Relaxed structures from a DFT study of these cases:
- a 2-atom Ti cluster on bare TiN(100)
- a single Ti adatom on bare TiN(100)
- a 3-atom Ti cluster on bare TiN(100)
- a 4-atom Ti cluster on bare TiN(100)
- a 5-atom Ti cluster on bare TiN(100)
- a 6-atom Ti cluster on bare TiN(100)

They can include metastable forms and reference structures, such as a clean host or a free molecule. Learned potentials proposed many of the starting structures, and made any amorphous part.

A slab (N52Ti55), relaxed in PBEsol with the first 52 atoms held:
107
Lattice="10.77 0 0 0 10.77 0 0 0 24.9" pbc="T T F"
N 0 0 2
Ti 2.071 0.414 2
N 4.142 0.828 2
Ti 6.214 1.243 2
N 8.285 1.657 2
Ti 10.356 2.071 2
N 1.657 2.485 2
Ti 3.728 2.9 2
N 5.799 3.314 2
Ti 7.87 3.728 2
N 9.942 4.142 2
Ti 1.243 4.556 2
N 3.314 4.971 2
Ti 5.385 5.385 2
N 7.456 5.799 2
Ti 9.527 6.214 2
N 0.828 6.628 2
Ti 2.9 7.042 2
N 4.971 7.456 2
Ti 7.042 7.87 2
N 9.113 8.285 2
Ti 0.414 8.699 2
N 2.485 9.113 2
Ti 4.556 9.527 2
N 6.628 9.942 2
Ti 8.699 10.356 2
Ti 0 0 4.112
N 2.071 0.414 4.112
Ti 4.142 0.828 4.112
N 6.214 1.243 4.112
Ti 8.285 1.657 4.112
N 10.356 2.071 4.112
Ti 1.657 2.485 4.112
N 3.728 2.9 4.112
Ti 5.799 3.314 4.112
N 7.87 3.728 4.112
Ti 9.942 4.142 4.112
N 1.243 4.556 4.112
Ti 3.314 4.971 4.112
N 5.385 5.385 4.112
Ti 7.456 5.799 4.112
N 9.527 6.214 4.112
Ti 0.828 6.628 4.112
N 2.9 7.042 4.112
Ti 4.971 7.456 4.112
N 7.042 7.87 4.112
Ti 9.113 8.285 4.112
N 0.414 8.699 4.112
Ti 2.485 9.113 4.112
N 4.556 9.527 4.112
Ti 6.628 9.942 4.112
N 8.699 10.356 4.112
N 0 0.001 6.238
N 4.143 0.829 6.174
N 8.286 1.657 6.238
Ti 10.361 2.069 6.204
N 1.655 2.487 6.228
Ti 3.728 2.895 6.194
N 5.801 3.315 6.228
Ti 7.867 3.72 6.202
N 9.939 4.141 6.215
Ti 1.238 4.555 6.19
N 3.311 4.974 6.213
Ti 5.389 5.387 6.195
N 7.459 5.798 6.214
Ti 9.524 6.209 6.192
N 0.826 6.628 6.214
Ti 2.901 7.06 6.196
N 4.972 7.454 6.227
Ti 7.035 7.878 6.201
N 9.116 8.283 6.216
Ti 0.423 8.705 6.199
N 2.48 9.11 6.237
N 6.635 9.937 6.236
Ti 8.694 10.361 6.202
Ti 2.082 0.409 6.298
Ti 6.205 1.231 6.296
Ti 4.557 9.527 6.264
Ti 4.13 0.899 8.193
Ti 8.329 1.685 8.228
Ti 1.631 2.554 8.229
Ti 5.795 3.386 8.23
Ti 9.928 4.151 8.194
Ti 3.301 4.965 8.19
Ti 7.479 5.799 8.194
Ti 0.818 6.609 8.192
Ti 4.988 7.37 8.22
Ti 9.132 8.263 8.194
Ti 10.723 10.76 8.228
N 3.713 2.954 8.321
N 2.884 7.022 8.344
N 7.065 7.851 8.349
Ti 2.426 9.045 8.288
N 4.564 9.495 8.297
Ti 6.712 9.895 8.287
N 2.08 0.431 8.421
N 6.202 1.252 8.421
N 10.342 2.08 8.366
N 7.881 3.738 8.358
N 1.234 4.564 8.355
N 5.388 5.384 8.37
N 9.528 6.208 8.35
N 0.403 8.678 8.355
N 8.72 10.344 8.364
Ti 4.538 9.616 10.198
Ti 2.641 0.479 10.306
Ti 5.668 1.078 10.307

A slab (N52Ti56, net moment 0.4 μB), relaxed in r2SCAN+rVV10 with the first 52 atoms held:
108
Lattice="10.77 0 0 0 10.77 0 0 0 24.9" pbc="T T F"
N 0 0 2
Ti 2.071 0.414 2
N 4.142 0.828 2
Ti 6.214 1.243 2
N 8.285 1.657 2
Ti 10.356 2.071 2
N 1.657 2.485 2
Ti 3.728 2.9 2
N 5.799 3.314 2
Ti 7.87 3.728 2
N 9.942 4.142 2
Ti 1.243 4.556 2
N 3.314 4.971 2
Ti 5.385 5.385 2
N 7.456 5.799 2
Ti 9.527 6.214 2
N 0.828 6.628 2
Ti 2.9 7.042 2
N 4.971 7.456 2
Ti 7.042 7.87 2
N 9.113 8.285 2
Ti 0.414 8.699 2
N 2.485 9.113 2
Ti 4.556 9.527 2
N 6.628 9.942 2
Ti 8.699 10.356 2
Ti 0 0 4.112
N 2.071 0.414 4.112
Ti 4.142 0.828 4.112
N 6.214 1.243 4.112
Ti 8.285 1.657 4.112
N 10.356 2.071 4.112
Ti 1.657 2.485 4.112
N 3.728 2.9 4.112
Ti 5.799 3.314 4.112
N 7.87 3.728 4.112
Ti 9.942 4.142 4.112
N 1.243 4.556 4.112
Ti 3.314 4.971 4.112
N 5.385 5.385 4.112
Ti 7.456 5.799 4.112
N 9.527 6.214 4.112
Ti 0.828 6.628 4.112
N 2.9 7.042 4.112
Ti 4.971 7.456 4.112
N 7.042 7.87 4.112
Ti 9.113 8.285 4.112
N 0.414 8.699 4.112
Ti 2.485 9.113 4.112
N 4.556 9.527 4.112
Ti 6.628 9.942 4.112
N 8.699 10.356 4.112
Ti 2.064 0.425 6.216
N 4.141 0.827 6.233
Ti 6.219 1.25 6.212
Ti 3.718 2.905 6.213
N 5.799 3.312 6.248
N 9.942 4.142 6.193
N 3.315 4.972 6.246
Ti 5.394 5.379 6.214
Ti 2.893 7.035 6.213
N 4.971 7.457 6.233
Ti 7.049 7.86 6.216
Ti 0.413 8.69 6.221
N 2.486 9.116 6.232
Ti 4.556 9.527 6.206
N 6.627 9.938 6.232
Ti 8.7 10.364 6.221
N 10.769 0 6.253
N 8.283 1.653 6.255
Ti 10.351 2.087 6.313
N 1.656 2.481 6.254
Ti 7.869 3.728 6.29
Ti 1.245 4.556 6.288
N 7.456 5.803 6.254
Ti 9.532 6.197 6.313
N 0.83 6.632 6.255
N 9.114 8.284 6.253
Ti 4.154 0.802 8.227
Ti 4.958 7.483 8.227
Ti 2.505 9.132 8.227
Ti 6.607 9.922 8.227
Ti 8.237 1.568 8.329
Ti 1.728 2.421 8.325
Ti 5.733 3.281 8.277
N 7.836 3.72 8.326
Ti 9.943 4.142 8.251
N 1.278 4.564 8.326
Ti 3.383 5.003 8.272
Ti 7.384 5.863 8.325
Ti 0.875 6.717 8.328
Ti 9.093 8.335 8.254
Ti 0.019 10.719 8.254
N 2.084 0.399 8.389
N 6.197 1.212 8.366
N 10.355 2.063 8.433
N 3.742 2.879 8.385
N 5.371 5.407 8.384
N 9.528 6.222 8.433
N 2.915 7.071 8.367
N 7.029 7.885 8.389
N 0.422 8.717 8.399
N 4.556 9.527 8.38
N 8.691 10.338 8.399
Ti 7.89 3.74 10.257
Ti 1.231 4.547 10.257
Ti 10.246 2.617 10.383
Ti 9.641 5.667 10.383

A slab (N52Ti56, net moment 6.6 μB), relaxed in r2SCAN+rVV10 with the first 52 atoms held:
108
Lattice="10.77 0 0 0 10.77 0 0 0 24.9" pbc="T T F"
N 0 0 2
Ti 2.071 0.414 2
N 4.142 0.828 2
Ti 6.214 1.243 2
N 8.285 1.657 2
Ti 10.356 2.071 2
N 1.657 2.485 2
Ti 3.728 2.9 2
N 5.799 3.314 2
Ti 7.87 3.728 2
N 9.942 4.142 2
Ti 1.243 4.556 2
N 3.314 4.971 2
Ti 5.385 5.385 2
N 7.456 5.799 2
Ti 9.527 6.214 2
N 0.828 6.628 2
Ti 2.9 7.042 2
N 4.971 7.456 2
Ti 7.042 7.87 2
N 9.113 8.285 2
Ti 0.414 8.699 2
N 2.485 9.113 2
Ti 4.556 9.527 2
N 6.628 9.942 2
Ti 8.699 10.356 2
Ti 0 0 4.112
N 2.071 0.414 4.112
Ti 4.142 0.828 4.112
N 6.214 1.243 4.112
Ti 8.285 1.657 4.112
N 10.356 2.071 4.112
Ti 1.657 2.485 4.112
N 3.728 2.9 4.112
Ti 5.799 3.314 4.112
N 7.87 3.728 4.112
Ti 9.942 4.142 4.112
N 1.243 4.556 4.112
Ti 3.314 4.971 4.112
N 5.385 5.385 4.112
Ti 7.456 5.799 4.112
N 9.527 6.214 4.112
Ti 0.828 6.628 4.112
N 2.9 7.042 4.112
Ti 4.971 7.456 4.112
N 7.042 7.87 4.112
Ti 9.113 8.285 4.112
N 0.414 8.699 4.112
Ti 2.485 9.113 4.112
N 4.556 9.527 4.112
Ti 6.628 9.942 4.112
N 8.699 10.356 4.112
Ti 2.079 0.411 6.218
Ti 10.346 2.068 6.218
N 1.655 2.486 6.236
Ti 3.74 2.891 6.222
N 5.799 3.313 6.249
Ti 7.864 3.71 6.221
N 9.942 4.142 6.235
Ti 1.245 4.559 6.214
N 3.313 4.971 6.234
Ti 5.382 5.384 6.208
N 7.459 5.797 6.235
Ti 9.533 6.213 6.211
N 0.831 6.629 6.233
Ti 2.901 7.047 6.218
Ti 7.043 7.876 6.213
Ti 0.41 8.699 6.218
N 6.626 9.945 6.21
N -0.001 0 6.256
N 4.14 0.831 6.258
Ti 6.212 1.243 6.301
N 8.285 1.658 6.259
N 4.97 7.457 6.25
N 9.114 8.284 6.25
N 2.486 9.114 6.257
Ti 4.568 9.54 6.316
Ti 8.684 10.362 6.315
Ti 1.635 2.509 8.231
Ti 9.954 4.165 8.231
Ti 3.289 4.97 8.232
Ti 7.469 5.809 8.231
Ti 0.843 6.619 8.232
Ti 0.044 0.01 8.26
Ti 4.049 0.876 8.339
N 6.205 1.281 8.342
Ti 8.352 1.731 8.34
Ti 5.785 3.397 8.277
Ti 4.964 7.379 8.268
Ti 9.152 8.216 8.269
Ti 2.443 9.089 8.262
Ti 6.64 9.876 8.265
N 2.05 0.423 8.389
N 10.367 2.091 8.382
N 3.703 2.917 8.373
N 7.888 3.75 8.371
N 1.243 4.562 8.383
N 5.382 5.388 8.398
N 9.535 6.207 8.386
N 2.891 7.03 8.381
N 7.053 7.832 8.354
N 0.427 8.688 8.386
N 4.557 9.514 8.433
N 8.703 10.342 8.432
Ti 6.216 1.228 10.31
Ti 5.047 9.731 10.405
Ti 8.166 10.345 10.403
Ti 6.561 10.231 12.601

A slab (N52Ti56, net moment 0.8 μB), relaxed in RPBE with the first 52 atoms held:
108
Lattice="10.77 0 0 0 10.77 0 0 0 24.9" pbc="T T F"
N 0 0 2
Ti 2.071 0.414 2
N 4.142 0.828 2
Ti 6.214 1.243 2
N 8.285 1.657 2
Ti 10.356 2.071 2
N 1.657 2.485 2
Ti 3.728 2.9 2
N 5.799 3.314 2
Ti 7.87 3.728 2
N 9.942 4.142 2
Ti 1.243 4.556 2
N 3.314 4.971 2
Ti 5.385 5.385 2
N 7.456 5.799 2
Ti 9.527 6.214 2
N 0.828 6.628 2
Ti 2.9 7.042 2
N 4.971 7.456 2
Ti 7.042 7.87 2
N 9.113 8.285 2
Ti 0.414 8.699 2
N 2.485 9.113 2
Ti 4.556 9.527 2
N 6.628 9.942 2
Ti 8.699 10.356 2
Ti 0 0 4.112
N 2.071 0.414 4.112
Ti 4.142 0.828 4.112
N 6.214 1.243 4.112
Ti 8.285 1.657 4.112
N 10.356 2.071 4.112
Ti 1.657 2.485 4.112
N 3.728 2.9 4.112
Ti 5.799 3.314 4.112
N 7.87 3.728 4.112
Ti 9.942 4.142 4.112
N 1.243 4.556 4.112
Ti 3.314 4.971 4.112
N 5.385 5.385 4.112
Ti 7.456 5.799 4.112
N 9.527 6.214 4.112
Ti 0.828 6.628 4.112
N 2.9 7.042 4.112
Ti 4.971 7.456 4.112
N 7.042 7.87 4.112
Ti 9.113 8.285 4.112
N 0.414 8.699 4.112
Ti 2.485 9.113 4.112
N 4.556 9.527 4.112
Ti 6.628 9.942 4.112
N 8.699 10.356 4.112
N 9.942 4.142 6.239
Ti 4.557 9.527 6.249
N 10.769 0.002 6.294
Ti 2.063 0.424 6.263
N 4.141 0.825 6.267
Ti 6.221 1.244 6.254
N 8.284 1.653 6.3
N 1.655 2.48 6.298
Ti 3.72 2.899 6.26
N 5.798 3.311 6.278
Ti 7.867 3.728 6.341
Ti 1.246 4.556 6.341
N 3.315 4.974 6.278
Ti 5.394 5.386 6.26
N 7.458 5.804 6.297
N 0.829 6.632 6.299
Ti 2.892 7.041 6.254
N 4.972 7.46 6.267
Ti 7.05 7.861 6.263
N 9.114 8.283 6.294
Ti 0.412 8.691 6.27
N 2.485 9.117 6.269
N 6.628 9.937 6.269
Ti 8.701 10.364 6.27
Ti 10.35 2.087 6.368
Ti 9.533 6.197 6.368
Ti 4.152 0.802 8.291
Ti 5.727 3.279 8.312
Ti 9.941 4.142 8.323
Ti 3.386 5.006 8.312
Ti 4.961 7.483 8.291
Ti 9.095 8.332 8.322
Ti 2.506 9.129 8.294
Ti 6.607 9.926 8.293
Ti 0.018 10.723 8.322
Ti 8.237 1.576 8.403
Ti 1.725 2.427 8.4
N 7.831 3.72 8.412
N 1.282 4.565 8.413
Ti 7.388 5.858 8.4
Ti 0.876 6.709 8.403
N 2.083 0.399 8.48
N 6.194 1.216 8.46
N 10.355 2.062 8.543
N 3.742 2.883 8.476
N 5.371 5.402 8.476
N 9.529 6.223 8.543
N 2.919 7.068 8.46
N 7.03 7.885 8.48
N 0.422 8.717 8.493
N 4.556 9.527 8.468
N 8.691 10.338 8.492
Ti 7.875 3.743 10.365
Ti 1.239 4.543 10.365
Ti 10.235 2.666 10.513
Ti 9.648 5.619 10.513

A slab (N52Ti56), relaxed in PBEsol with the first 52 atoms held:
108
Lattice="10.77 0 0 0 10.77 0 0 0 24.9" pbc="T T F"
N 0 0 2
Ti 2.071 0.414 2
N 4.142 0.828 2
Ti 6.214 1.243 2
N 8.285 1.657 2
Ti 10.356 2.071 2
N 1.657 2.485 2
Ti 3.728 2.9 2
N 5.799 3.314 2
Ti 7.87 3.728 2
N 9.942 4.142 2
Ti 1.243 4.556 2
N 3.314 4.971 2
Ti 5.385 5.385 2
N 7.456 5.799 2
Ti 9.527 6.214 2
N 0.828 6.628 2
Ti 2.9 7.042 2
N 4.971 7.456 2
Ti 7.042 7.87 2
N 9.113 8.285 2
Ti 0.414 8.699 2
N 2.485 9.113 2
Ti 4.556 9.527 2
N 6.628 9.942 2
Ti 8.699 10.356 2
Ti 0 0 4.112
N 2.071 0.414 4.112
Ti 4.142 0.828 4.112
N 6.214 1.243 4.112
Ti 8.285 1.657 4.112
N 10.356 2.071 4.112
Ti 1.657 2.485 4.112
N 3.728 2.9 4.112
Ti 5.799 3.314 4.112
N 7.87 3.728 4.112
Ti 9.942 4.142 4.112
N 1.243 4.556 4.112
Ti 3.314 4.971 4.112
N 5.385 5.385 4.112
Ti 7.456 5.799 4.112
N 9.527 6.214 4.112
Ti 0.828 6.628 4.112
N 2.9 7.042 4.112
Ti 4.971 7.456 4.112
N 7.042 7.87 4.112
Ti 9.113 8.285 4.112
N 0.414 8.699 4.112
Ti 2.485 9.113 4.112
N 4.556 9.527 4.112
Ti 6.628 9.942 4.112
N 8.699 10.356 4.112
N -0.001 0.001 6.234
Ti 2.063 0.424 6.199
N 4.141 0.825 6.212
Ti 6.221 1.245 6.193
N 8.282 1.65 6.236
N 1.658 2.478 6.234
Ti 3.72 2.901 6.197
N 5.796 3.311 6.22
N 9.942 4.142 6.167
N 3.317 4.974 6.22
Ti 5.394 5.384 6.197
N 7.455 5.806 6.234
N 0.831 6.635 6.236
Ti 2.892 7.04 6.193
N 4.972 7.46 6.212
Ti 7.05 7.861 6.199
N 9.114 8.284 6.234
Ti 0.412 8.692 6.204
N 2.486 9.117 6.213
Ti 4.557 9.527 6.188
N 6.627 9.938 6.213
Ti 8.701 10.363 6.204
Ti 10.35 2.088 6.287
Ti 7.868 3.729 6.258
Ti 1.246 4.555 6.258
Ti 9.533 6.197 6.287
Ti 4.153 0.802 8.19
Ti 5.73 3.279 8.209
Ti 9.942 4.142 8.198
Ti 3.383 5.006 8.209
Ti 4.96 7.482 8.19
Ti 9.094 8.333 8.217
Ti 2.506 9.129 8.192
Ti 6.607 9.926 8.192
Ti 0.019 10.722 8.217
N 6.195 1.216 8.343
Ti 8.237 1.577 8.284
Ti 1.726 2.43 8.282
N 7.833 3.72 8.293
N 1.28 4.565 8.293
Ti 7.388 5.855 8.282
Ti 0.876 6.707 8.284
N 2.918 7.069 8.343
N 4.557 9.527 8.35
N 2.083 0.401 8.361
N 10.354 2.066 8.415
N 3.744 2.882 8.357
N 5.369 5.402 8.357
N 9.529 6.219 8.415
N 7.03 7.884 8.361
N 0.422 8.717 8.37
N 8.691 10.338 8.37
Ti 7.905 3.75 10.202
Ti 1.209 4.536 10.203
Ti 10.235 2.677 10.329
Ti 9.649 5.608 10.329

A slab (N52Ti56, net moment 4.2 μB), relaxed in RPBE with the first 52 atoms held:
108
Lattice="10.77 0 0 0 10.77 0 0 0 24.9" pbc="T T F"
N 0 0 2
Ti 2.071 0.414 2
N 4.142 0.828 2
Ti 6.214 1.243 2
N 8.285 1.657 2
Ti 10.356 2.071 2
N 1.657 2.485 2
Ti 3.728 2.9 2
N 5.799 3.314 2
Ti 7.87 3.728 2
N 9.942 4.142 2
Ti 1.243 4.556 2
N 3.314 4.971 2
Ti 5.385 5.385 2
N 7.456 5.799 2
Ti 9.527 6.214 2
N 0.828 6.628 2
Ti 2.9 7.042 2
N 4.971 7.456 2
Ti 7.042 7.87 2
N 9.113 8.285 2
Ti 0.414 8.699 2
N 2.485 9.113 2
Ti 4.556 9.527 2
N 6.628 9.942 2
Ti 8.699 10.356 2
Ti 0 0 4.112
N 2.071 0.414 4.112
Ti 4.142 0.828 4.112
N 6.214 1.243 4.112
Ti 8.285 1.657 4.112
N 10.356 2.071 4.112
Ti 1.657 2.485 4.112
N 3.728 2.9 4.112
Ti 5.799 3.314 4.112
N 7.87 3.728 4.112
Ti 9.942 4.142 4.112
N 1.243 4.556 4.112
Ti 3.314 4.971 4.112
N 5.385 5.385 4.112
Ti 7.456 5.799 4.112
N 9.527 6.214 4.112
Ti 0.828 6.628 4.112
N 2.9 7.042 4.112
Ti 4.971 7.456 4.112
N 7.042 7.87 4.112
Ti 9.113 8.285 4.112
N 0.414 8.699 4.112
Ti 2.485 9.113 4.112
N 4.556 9.527 4.112
Ti 6.628 9.942 4.112
N 8.699 10.356 4.112
N 6.626 9.946 6.247
N 10.768 0 6.298
Ti 2.075 0.41 6.265
N 4.139 0.83 6.304
N 8.287 1.656 6.305
Ti 10.35 2.067 6.266
N 1.655 2.485 6.273
Ti 3.733 2.892 6.266
N 5.798 3.315 6.283
Ti 7.87 3.71 6.258
N 9.943 4.141 6.271
Ti 1.244 4.559 6.257
N 3.312 4.972 6.27
Ti 5.382 5.384 6.251
N 7.459 5.798 6.268
Ti 9.533 6.212 6.251
N 0.831 6.629 6.27
Ti 2.902 7.048 6.266
N 4.97 7.458 6.289
Ti 7.041 7.885 6.267
N 9.114 8.284 6.289
Ti 0.41 8.701 6.267
N 2.487 9.114 6.298
Ti 6.212 1.242 6.356
Ti 4.568 9.538 6.375
Ti 8.685 10.361 6.375
Ti 0.042 0.006 8.331
Ti 1.639 2.507 8.298
Ti 5.785 3.393 8.319
Ti 9.952 4.16 8.295
Ti 3.292 4.971 8.295
Ti 7.468 5.806 8.289
Ti 0.841 6.62 8.296
Ti 4.974 7.387 8.329
Ti 9.139 8.217 8.329
Ti 2.445 9.088 8.332
Ti 6.634 9.903 8.33
Ti 4.062 0.874 8.405
N 6.204 1.285 8.433
Ti 8.341 1.724 8.406
N 7.055 7.822 8.438
N 2.052 0.422 8.487
N 10.366 2.089 8.479
N 3.706 2.92 8.469
N 7.884 3.75 8.463
N 1.242 4.561 8.47
N 5.383 5.388 8.482
N 9.534 6.207 8.472
N 2.891 7.031 8.475
N 0.427 8.688 8.482
N 4.561 9.513 8.557
N 8.7 10.338 8.559
Ti 6.212 1.248 10.437
Ti 5.093 9.694 10.541
Ti 8.129 10.294 10.541
Ti 6.508 10.49 12.741

A slab (N52Ti56, net moment 2.8 μB), relaxed in PBEsol with the first 52 atoms held:
108
Lattice="10.77 0 0 0 10.77 0 0 0 24.9" pbc="T T F"
N 0 0 2
Ti 2.071 0.414 2
N 4.142 0.828 2
Ti 6.214 1.243 2
N 8.285 1.657 2
Ti 10.356 2.071 2
N 1.657 2.485 2
Ti 3.728 2.9 2
N 5.799 3.314 2
Ti 7.87 3.728 2
N 9.942 4.142 2
Ti 1.243 4.556 2
N 3.314 4.971 2
Ti 5.385 5.385 2
N 7.456 5.799 2
Ti 9.527 6.214 2
N 0.828 6.628 2
Ti 2.9 7.042 2
N 4.971 7.456 2
Ti 7.042 7.87 2
N 9.113 8.285 2
Ti 0.414 8.699 2
N 2.485 9.113 2
Ti 4.556 9.527 2
N 6.628 9.942 2
Ti 8.699 10.356 2
Ti 0 0 4.112
N 2.071 0.414 4.112
Ti 4.142 0.828 4.112
N 6.214 1.243 4.112
Ti 8.285 1.657 4.112
N 10.356 2.071 4.112
Ti 1.657 2.485 4.112
N 3.728 2.9 4.112
Ti 5.799 3.314 4.112
N 7.87 3.728 4.112
Ti 9.942 4.142 4.112
N 1.243 4.556 4.112
Ti 3.314 4.971 4.112
N 5.385 5.385 4.112
Ti 7.456 5.799 4.112
N 9.527 6.214 4.112
Ti 0.828 6.628 4.112
N 2.9 7.042 4.112
Ti 4.971 7.456 4.112
N 7.042 7.87 4.112
Ti 9.113 8.285 4.112
N 0.414 8.699 4.112
Ti 2.485 9.113 4.112
N 4.556 9.527 4.112
Ti 6.628 9.942 4.112
N 8.699 10.356 4.112
N -0.001 -0.001 6.238
Ti 2.075 0.41 6.2
N 4.137 0.831 6.238
N 8.289 1.658 6.239
Ti 10.35 2.067 6.201
N 1.655 2.486 6.216
Ti 3.733 2.892 6.202
N 5.798 3.317 6.222
Ti 7.869 3.71 6.196
N 9.943 4.141 6.214
Ti 1.245 4.559 6.195
N 3.312 4.972 6.214
Ti 5.383 5.384 6.189
N 7.459 5.798 6.212
Ti 9.532 6.211 6.189
N 0.831 6.629 6.215
Ti 2.902 7.049 6.202
N 4.971 7.455 6.228
Ti 7.041 7.885 6.204
N 9.115 8.282 6.228
Ti 0.409 8.7 6.202
N 2.485 9.114 6.238
N 6.627 9.945 6.175
Ti 6.213 1.241 6.272
Ti 4.568 9.538 6.29
Ti 8.685 10.361 6.29
Ti 0.04 0.004 8.227
Ti 1.638 2.505 8.195
Ti 5.786 3.39 8.207
Ti 9.951 4.16 8.193
Ti 3.293 4.971 8.194
Ti 7.467 5.808 8.19
Ti 0.841 6.622 8.195
Ti 4.979 7.389 8.223
Ti 9.135 8.218 8.222
Ti 2.45 9.088 8.227
Ti 6.635 9.897 8.195
Ti 4.058 0.875 8.28
N 6.204 1.282 8.32
Ti 8.344 1.725 8.281
N 7.884 3.748 8.348
N 1.242 4.561 8.35
N 7.056 7.821 8.324
N 2.052 0.422 8.365
N 10.365 2.088 8.36
N 3.706 2.919 8.353
N 5.383 5.387 8.358
N 9.535 6.207 8.351
N 2.891 7.031 8.356
N 0.428 8.688 8.361
N 4.569 9.515 8.421
N 8.692 10.337 8.421
Ti 6.223 1.203 10.263
Ti 5.097 9.695 10.36
Ti 8.126 10.291 10.359
Ti 6.557 10.23 12.43

A slab (N52Ti57, net moment 3.5 μB), relaxed in r2SCAN+rVV10 with the first 52 atoms held:
109
Lattice="10.77 0 0 0 10.77 0 0 0 24.9" pbc="T T F"
N 0 0 2
Ti 2.071 0.414 2
N 4.142 0.828 2
Ti 6.214 1.243 2
N 8.285 1.657 2
Ti 10.356 2.071 2
N 1.657 2.485 2
Ti 3.728 2.9 2
N 5.799 3.314 2
Ti 7.87 3.728 2
N 9.942 4.142 2
Ti 1.243 4.556 2
N 3.314 4.971 2
Ti 5.385 5.385 2
N 7.456 5.799 2
Ti 9.527 6.214 2
N 0.828 6.628 2
Ti 2.9 7.042 2
N 4.971 7.456 2
Ti 7.042 7.87 2
N 9.113 8.285 2
Ti 0.414 8.699 2
N 2.485 9.113 2
Ti 4.556 9.527 2
N 6.628 9.942 2
Ti 8.699 10.356 2
Ti 0 0 4.112
N 2.071 0.414 4.112
Ti 4.142 0.828 4.112
N 6.214 1.243 4.112
Ti 8.285 1.657 4.112
N 10.356 2.071 4.112
Ti 1.657 2.485 4.112
N 3.728 2.9 4.112
Ti 5.799 3.314 4.112
N 7.87 3.728 4.112
Ti 9.942 4.142 4.112
N 1.243 4.556 4.112
Ti 3.314 4.971 4.112
N 5.385 5.385 4.112
Ti 7.456 5.799 4.112
N 9.527 6.214 4.112
Ti 0.828 6.628 4.112
N 2.9 7.042 4.112
Ti 4.971 7.456 4.112
N 7.042 7.87 4.112
Ti 9.113 8.285 4.112
N 0.414 8.699 4.112
Ti 2.485 9.113 4.112
N 4.556 9.527 4.112
Ti 6.628 9.942 4.112
N 8.699 10.356 4.112
Ti 2.071 0.4 6.205
N 4.145 0.83 6.249
Ti 6.219 1.236 6.214
N 8.286 1.658 6.231
Ti 10.354 2.062 6.204
N 1.656 2.484 6.229
Ti 3.732 2.911 6.211
N 5.799 3.316 6.25
Ti 7.861 3.74 6.21
N 9.938 4.14 6.229
Ti 1.247 4.567 6.206
Ti 9.52 6.232 6.214
N 0.824 6.624 6.245
N 4.973 7.457 6.201
N 2.487 9.117 6.236
Ti 8.704 10.34 6.213
N 3.311 4.968 6.256
Ti 5.376 5.404 6.308
N 7.455 5.798 6.255
Ti 2.89 7.041 6.291
Ti 7.053 7.874 6.302
N 9.118 8.286 6.252
Ti 0.425 8.691 6.323
Ti 4.56 9.511 6.312
N 6.631 9.945 6.259
N 0.003 10.768 6.253
Ti 4.131 0.888 8.249
Ti 8.296 1.674 8.226
Ti 1.645 2.475 8.223
Ti 5.818 3.266 8.249
Ti 9.941 4.1 8.223
Ti 10.755 0.077 8.284
N 2.076 0.456 8.348
Ti 3.275 4.873 8.324
Ti 7.521 5.731 8.326
Ti 0.763 6.524 8.315
N 2.876 7.023 8.31
Ti 4.974 7.454 8.265
N 7.074 7.881 8.346
Ti 9.131 8.324 8.317
Ti 2.483 9.209 8.323
Ti 6.66 10.03 8.339
N 8.704 10.397 8.346
N 6.224 1.265 8.393
N 10.355 2.073 8.388
N 3.724 2.883 8.394
N 7.879 3.712 8.384
N 1.225 4.523 8.371
N 5.38 5.374 8.431
N 9.528 6.169 8.355
N 0.423 8.696 8.42
N 4.557 9.545 8.435
Ti 2.846 7.084 10.259
Ti 7.043 7.859 10.282
Ti 0.714 8.605 10.347
Ti 5.29 5.911 10.386
Ti 4.619 9.037 10.417
